Relaxed surfaces of N7Zr8Hg2 (P-3m1)

Miller indices refer to the conventional cell with roughly a = 3.3 Å, c = 25.6 Å. A slab's termination, or an adsorbate's site, needn't be the most stable one. Unless it was free, the lattice is the bulk crystal's, which may come from another functional.

A (0001) slab (2 Hg, 7 N and 8 Zr atoms), relaxed in r2SCAN:
17
Lattice="3.2612 0 0 -1.6306 2.8243 0 0 0 38.0731" pbc="T T F"
Hg 0 1.883 7.515
Zr 1.631 0.941 9.885
N 0 0 11.13
Zr 0 1.883 12.422
N 1.631 0.941 13.777
Zr 0 0 15.107
N 0 1.883 16.398
Zr 1.631 0.941 17.707
N 0 0 19.037
Zr 0 1.883 20.366
N 1.631 0.941 21.675
Zr 0 0 22.966
N 0 1.883 24.297
Zr 1.631 0.941 25.652
N 0 0 26.943
Zr 0 1.883 28.188
Hg 1.631 0.941 30.558

A (01-13) slab (8 Hg, 28 N and 32 Zr atoms), relaxed in r2SCAN with the first 40 atoms held:
68
Lattice="3.2612 0 0 -1.6306 26.8669 0 0 0 29.7796" pbc="T T F"
Hg 1.631 12.432 11.698
N 0 3.096 11.825
Zr 1.631 23.142 12.107
Zr 1.631 4.616 12.312
N 0 24.662 12.594
Hg 1.631 15.325 12.721
N 0 6.185 12.782
Zr 0 17.891 12.86
Zr 1.631 26.193 13.078
Zr 1.631 7.765 13.249
N 1.631 19.364 13.363
N 1.631 0.891 13.55
N 0 9.285 13.736
Zr 0 20.883 13.85
Zr 0 2.456 14.022
Zr 1.631 10.757 14.239
N 1.631 22.463 14.317
Hg 0 13.323 14.378
N 1.631 3.987 14.505
Zr 0 24.033 14.788
Zr 0 5.506 14.992
N 1.631 25.552 15.275
Hg 0 16.216 15.401
N 1.631 7.076 15.462
Zr 1.631 18.782 15.541
Zr 1.631 0.216 15.758
Zr 0 8.656 15.929
N 0 20.254 16.043
N 0 1.781 16.23
N 1.631 10.175 16.417
Zr 1.631 21.774 16.53
Zr 1.631 3.346 16.702
Zr 0 11.648 16.919
N 0 23.354 16.997
Hg 1.631 14.214 17.059
N 0 4.877 17.185
Zr 1.631 24.923 17.468
Zr 1.631 6.397 17.672
N 0 26.443 17.955
Hg 1.631 17.107 18.081
Zr 0 16.443 7.595
N 1.631 17.817 7.88
Zr 0 19.235 8.621
N 1.631 20.818 8.988
Zr 0 22.279 9.559
Hg 0 14.398 9.861
N 1.631 23.83 9.87
Zr 1.631 16.992 10.117
Zr 0 25.323 10.52
N 0 18.509 10.689
N 0 0.044 10.852
Zr 1.631 20.017 11.209
Zr 1.631 1.523 11.477
N 0 21.588 11.601
N 0 7.951 18.179
Zr 0 1.149 18.302
Zr 1.631 9.522 18.571
N 1.631 2.628 18.928
N 0 11.029 19.091
Zr 0 4.216 19.26
Zr 1.631 12.547 19.663
N 1.631 5.709 19.91
Hg 0 15.141 19.919
Zr 0 7.26 20.22
N 1.631 8.721 20.792
Zr 0 10.304 21.158
N 1.631 11.722 21.9
Zr 0 13.096 22.185

A (01-13) slab (8 Hg, 28 N and 32 Zr atoms), relaxed in r2SCAN with the first 26 atoms held:
68
Lattice="3.2612 0 0 -1.6306 26.8669 0 0 0 25.5164" pbc="T T F"
Zr 0 17.891 10.729
Zr 1.631 26.193 10.946
Zr 1.631 7.765 11.118
N 1.631 19.364 11.231
N 1.631 0.891 11.418
N 0 9.285 11.605
Zr 0 20.883 11.719
Zr 0 2.456 11.89
Zr 1.631 10.757 12.107
Hg 0 13.323 12.247
N 1.631 22.463 12.186
N 1.631 3.987 12.373
Zr 0 24.033 12.656
Zr 0 5.506 12.86
N 1.631 25.552 13.143
N 1.631 7.076 13.331
Hg 0 16.216 13.27
Zr 1.631 18.782 13.409
Zr 1.631 0.216 13.626
Zr 0 8.656 13.798
N 0 20.254 13.912
N 0 1.781 14.098
N 1.631 10.175 14.285
Zr 1.631 21.774 14.399
Zr 1.631 3.346 14.57
Zr 0 11.648 14.788
Zr 0 3.916 7.704
N 1.631 5.361 7.936
Hg 0 14.577 7.853
N 1.631 24.045 8.012
Zr 1.631 17.097 8.178
Zr 0 25.275 8.344
N 0 18.507 8.446
Zr 0 6.821 8.594
N 0 0.039 8.759
N 1.631 8.415 8.855
Zr 1.631 19.958 9.122
Zr 1.631 1.488 9.216
Hg 1.631 12.326 9.331
Zr 0 9.77 9.42
N 0 21.523 9.533
N 0 3.08 9.712
Zr 1.631 23.035 9.808
Zr 1.631 4.618 10.194
N 0 24.606 10.416
Hg 1.631 15.264 10.6
N 0 6.191 10.695
N 0 23.348 14.821
Hg 1.631 14.275 14.917
N 0 4.933 15.1
Zr 1.631 24.921 15.322
Zr 1.631 6.504 15.709
N 0 26.459 15.804
N 0 8.016 15.984
Zr 0 19.769 16.097
Hg 1.631 17.213 16.185
Zr 0 1.184 16.301
Zr 1.631 9.581 16.395
N 1.631 21.124 16.662
N 1.631 2.633 16.757
Zr 0 22.718 16.922
N 0 11.032 17.07
Zr 0 4.264 17.173
Zr 1.631 12.442 17.338
N 1.631 5.494 17.504
N 1.631 24.178 17.58
Hg 0 14.962 17.664
Zr 0 25.623 17.813

A (01-12) slab (8 Hg, 28 N and 32 Zr atoms), relaxed in r2SCAN with the first 41 atoms held:
68
Lattice="3.2612 0 0 0 26.1141 0 0 0 30.2656" pbc="T T F"
N 0 18.395 11.748
Zr 1.631 4.443 11.946
Hg 1.631 12.282 12.138
Zr 0 25.217 12.165
Zr 1.631 19.856 12.388
N 0 5.956 12.575
N 1.631 0.611 12.795
N 0 21.38 13.015
Zr 1.631 7.48 13.202
Zr 0 2.119 13.425
Hg 1.631 15.054 13.452
Zr 1.631 22.893 13.644
N 0 8.941 13.842
Zr 0 17.592 13.854
N 1.631 3.592 14.063
N 0 24.354 14.284
Zr 1.631 10.355 14.493
N 1.631 19.006 14.505
Zr 0 5.054 14.703
Hg 0 12.893 14.895
Zr 1.631 25.828 14.922
Zr 0 20.467 15.146
N 1.631 6.567 15.332
N 0 1.222 15.552
N 1.631 21.991 15.772
Zr 0 8.091 15.959
Zr 1.631 2.73 16.182
Hg 0 15.665 16.209
Zr 0 23.504 16.401
N 1.631 9.552 16.6
Zr 1.631 18.203 16.611
N 0 4.203 16.82
N 1.631 24.965 17.042
Zr 0 10.965 17.251
N 0 19.616 17.263
Zr 1.631 5.665 17.461
Zr 0 0.324 17.68
Hg 1.631 13.503 17.653
Zr 1.631 21.078 17.903
N 0 7.178 18.09
N 1.631 1.833 18.31
N 0 20.518 7.809
Zr 1.631 21.675 8.246
Zr 0 16.475 8.526
N 0 23.308 8.831
N 1.631 17.806 8.92
Zr 0 19.274 9.527
Zr 1.631 24.671 9.562
N 0 0.092 10.031
N 1.631 20.834 10.251
Hg 0 14.338 10.572
Zr 1.631 1.495 10.805
Zr 0 22.322 10.936
Zr 1.631 16.931 11.104
N 0 3.038 11.227
N 1.631 23.761 11.543
Zr 1.631 8.69 18.67
Zr 0 3.36 18.823
Hg 1.631 16.427 19.126
N 0 10.137 19.347
N 1.631 4.766 19.625
Zr 0 6.279 20.067
Zr 1.631 11.592 20.068
Hg 0 14.156 20.588
N 1.631 7.676 20.795
Zr 0 9.206 21.326
N 1.631 10.543 22.208
Zr 0 11.885 22.63
